Relaxed surfaces of LiPt2 (P-3m1)

Miller indices refer to the conventional cell with roughly a = 2.7 Å, c = 6.6 Å. A slab's termination, or an adsorbate's site, needn't be the most stable one. Unless it was free, the lattice is the bulk crystal's, which may come from another functional.

A (0001) slab (2 Li and 4 Pt atoms), relaxed in r2SCAN:
6
Lattice="2.6833 0 0 -1.3416 2.3238 0 0 0 25.4163" pbc="T T F"
Pt 1.342 0.775 7.125
Li 0 0 9.232
Pt 0 1.549 11.362
Pt 1.342 0.775 14.055
Li 0 0 16.184
Pt 0 1.549 18.292

A (0001) slab with H added as an adsorbate (1 H, 14 Li and 28 Pt atoms), relaxed in r2SCAN with the first 21 atoms held:
43
Lattice="-1.3416 6.9714 0 -6.7082 2.3238 0 0 0 25.4163" pbc="T T F"
Pt -1.342 0.775 5.875
Pt -5.367 3.098 5.875
Pt -2.683 3.098 5.875
Pt -6.708 5.422 5.875
Pt -4.025 5.422 5.875
Pt -1.342 5.422 5.875
Pt -5.367 7.746 5.875
Li 0 0 7.982
Li -4.025 2.324 7.982
Li -1.342 2.324 7.982
Li -5.367 4.648 7.982
Li -2.683 4.648 7.982
Li -6.708 6.971 7.982
Li -4.025 6.971 7.982
Pt -2.683 1.549 10.112
Pt -6.708 3.873 10.112
Pt -4.025 3.873 10.112
Pt -1.342 3.873 10.112
Pt -5.367 6.197 10.112
Pt -2.683 6.197 10.112
Pt -6.708 8.521 10.112
Pt -2.683 3.098 12.74
Pt -1.339 0.773 12.78
Pt -5.369 3.096 12.78
Pt -6.708 5.421 12.752
Pt -4.024 5.423 12.752
Pt -1.342 5.425 12.78
Pt -5.368 7.746 12.752
Li 0 0 14.942
Li -4.016 2.329 14.885
Li -1.351 2.329 14.885
Li -2.683 4.637 14.885
Li -5.355 4.651 14.888
Li -6.711 6.96 14.888
Li -4.034 6.98 14.888
Pt -2.701 1.559 16.981
Pt -6.707 3.918 17.048
Pt -4.007 3.883 16.981
Pt -1.342 3.852 16.981
Pt -5.367 6.197 16.976
Pt -2.723 6.175 17.048
Pt -6.67 8.497 17.048
H 0 0 17.906

A (0001) slab with H added as an adsorbate (1 H, 14 Li and 28 Pt atoms), relaxed in r2SCAN with the first 21 atoms held:
43
Lattice="-1.3416 6.9714 0 -6.7082 2.3238 0 0 0 25.4163" pbc="T T F"
Pt -1.342 0.775 5.875
Pt -5.367 3.098 5.875
Pt -2.683 3.098 5.875
Pt -6.708 5.422 5.875
Pt -4.025 5.422 5.875
Pt -1.342 5.422 5.875
Pt -5.367 7.746 5.875
Li 0 0 7.982
Li -4.025 2.324 7.982
Li -1.342 2.324 7.982
Li -5.367 4.648 7.982
Li -2.683 4.648 7.982
Li -6.708 6.971 7.982
Li -4.025 6.971 7.982
Pt -2.683 1.549 10.112
Pt -6.708 3.873 10.112
Pt -4.025 3.873 10.112
Pt -1.342 3.873 10.112
Pt -5.367 6.197 10.112
Pt -2.683 6.197 10.112
Pt -6.708 8.521 10.112
Pt -1.342 0.775 12.809
Pt -5.369 3.098 12.752
Pt -2.681 3.096 12.752
Pt -6.71 5.421 12.757
Pt -4.024 5.425 12.752
Pt -1.342 5.425 12.757
Pt -5.364 7.745 12.757
Li -4.042 2.328 14.869
Li -1.341 2.331 14.922
Li -2.679 4.631 14.869
Li -5.354 4.66 14.869
Li -6.708 6.971 14.884
Li -4.031 6.969 14.922
Li -8.044 9.291 14.922
Pt -2.72 1.573 17.049
Pt -6.67 3.893 17.049
Pt -4.025 3.873 16.963
Pt -1.342 3.897 16.985
Pt -5.387 6.184 16.985
Pt -2.685 6.153 17.049
Pt -6.687 8.509 16.985
H -1.342 0.775 17.907

A (0001) slab with H added as an adsorbate (1 H, 14 Li and 28 Pt atoms), relaxed in r2SCAN with the first 21 atoms held:
43
Lattice="-1.3416 6.9714 0 -6.7082 2.3238 0 0 0 25.4163" pbc="T T F"
Pt -1.342 0.775 5.875
Pt -5.367 3.098 5.875
Pt -2.683 3.098 5.875
Pt -6.708 5.422 5.875
Pt -4.025 5.422 5.875
Pt -1.342 5.422 5.875
Pt -5.367 7.746 5.875
Li 0 0 7.982
Li -4.025 2.324 7.982
Li -1.342 2.324 7.982
Li -5.367 4.648 7.982
Li -2.683 4.648 7.982
Li -6.708 6.971 7.982
Li -4.025 6.971 7.982
Pt -2.683 1.549 10.112
Pt -6.708 3.873 10.112
Pt -4.025 3.873 10.112
Pt -1.342 3.873 10.112
Pt -5.367 6.197 10.112
Pt -2.683 6.197 10.112
Pt -6.708 8.521 10.112
Pt -2.688 3.098 12.738
Pt -4.023 5.426 12.738
Pt -1.339 5.419 12.738
Pt -1.339 0.777 12.786
Pt -5.37 3.1 12.786
Pt -6.708 5.418 12.786
Pt -5.367 7.746 12.754
Li -4.043 2.32 14.89
Li -1.431 2.373 14.861
Li -2.683 4.648 14.868
Li -5.279 4.7 14.861
Li -1.34 6.869 14.861
Li -6.696 6.958 14.89
Li -4.019 6.988 14.89
Pt -2.687 1.541 16.993
Pt -4.02 3.881 16.984
Pt -1.351 3.873 16.984
Pt -5.372 6.204 16.993
Pt -2.679 6.189 16.984
Pt -6.699 8.521 16.993
Pt -6.708 3.873 17.213
H -6.708 3.873 18.734

A (0001) slab with O2H added as an adsorbate (1 H, 14 Li, 2 O and 28 Pt atoms), relaxed in r2SCAN with the first 21 atoms held:
45
Lattice="-1.3416 6.9714 0 -6.7082 2.3238 0 0 0 25.4163" pbc="T T F"
Pt -1.342 0.775 5.875
Pt -5.367 3.098 5.875
Pt -2.683 3.098 5.875
Pt -6.708 5.422 5.875
Pt -4.025 5.422 5.875
Pt -1.342 5.422 5.875
Pt -5.367 7.746 5.875
Li 0 0 7.982
Li -4.025 2.324 7.982
Li -1.342 2.324 7.982
Li -5.367 4.648 7.982
Li -2.683 4.648 7.982
Li -6.708 6.971 7.982
Li -4.025 6.971 7.982
Pt -2.683 1.549 10.112
Pt -6.708 3.873 10.112
Pt -4.025 3.873 10.112
Pt -1.342 3.873 10.112
Pt -5.367 6.197 10.112
Pt -2.683 6.197 10.112
Pt -6.708 8.521 10.112
Pt -2.682 3.1 12.747
Pt -4.026 5.425 12.729
Pt -1.341 5.429 12.744
Pt -5.366 7.749 12.736
Pt -1.339 0.78 12.801
Pt -5.37 3.101 12.794
Pt -6.708 5.422 12.781
Li -0.001 0.001 14.936
Li -4.021 2.316 14.876
Li -1.364 2.339 14.906
Li -5.334 4.665 14.887
Li -2.682 4.663 14.853
Li -6.719 6.985 14.87
Li -4.029 6.956 14.873
Pt -2.7 1.511 16.981
Pt -1.366 3.843 16.976
Pt -4.01 3.874 16.972
Pt -5.402 6.178 16.966
Pt -2.685 6.156 16.968
Pt -6.685 8.497 16.971
Pt -6.699 3.9 17.421
O -0.187 0.587 19.15
H -1.556 1.543 19.999
O -0.586 1.592 20.05

A (0001) slab (14 Li and 28 Pt atoms), relaxed in r2SCAN with the first 21 atoms held:
42
Lattice="-1.3416 6.9714 0 -6.7082 2.3238 0 0 0 25.4163" pbc="T T F"
Pt -1.342 0.775 5.875
Pt -5.367 3.098 5.875
Pt -2.683 3.098 5.875
Pt -6.708 5.422 5.875
Pt -4.025 5.422 5.875
Pt -1.342 5.422 5.875
Pt -5.367 7.746 5.875
Li 0 0 7.982
Li -4.025 2.324 7.982
Li -1.342 2.324 7.982
Li -5.367 4.648 7.982
Li -2.683 4.648 7.982
Li -6.708 6.971 7.982
Li -4.025 6.971 7.982
Pt -2.683 1.549 10.112
Pt -6.708 3.873 10.112
Pt -4.025 3.873 10.112
Pt -1.342 3.873 10.112
Pt -5.367 6.197 10.112
Pt -2.683 6.197 10.112
Pt -6.708 8.521 10.112
Pt -1.34 0.778 12.761
Pt -5.364 3.102 12.762
Pt -2.681 3.102 12.76
Pt -6.706 5.426 12.762
Pt -4.023 5.426 12.76
Pt -1.34 5.426 12.76
Pt -5.365 7.75 12.758
Li -6.707 2.326 14.9
Li -4.023 2.327 14.9
Li -1.341 2.328 14.9
Li -5.363 4.652 14.9
Li -2.681 4.651 14.901
Li -6.705 6.976 14.9
Li -4.024 6.976 14.9
Pt -2.681 1.553 17.001
Pt -6.706 3.878 16.999
Pt -4.023 3.878 17
Pt -1.34 3.877 17
Pt -5.365 6.202 17
Pt -2.681 6.2 17
Pt -6.706 8.525 17
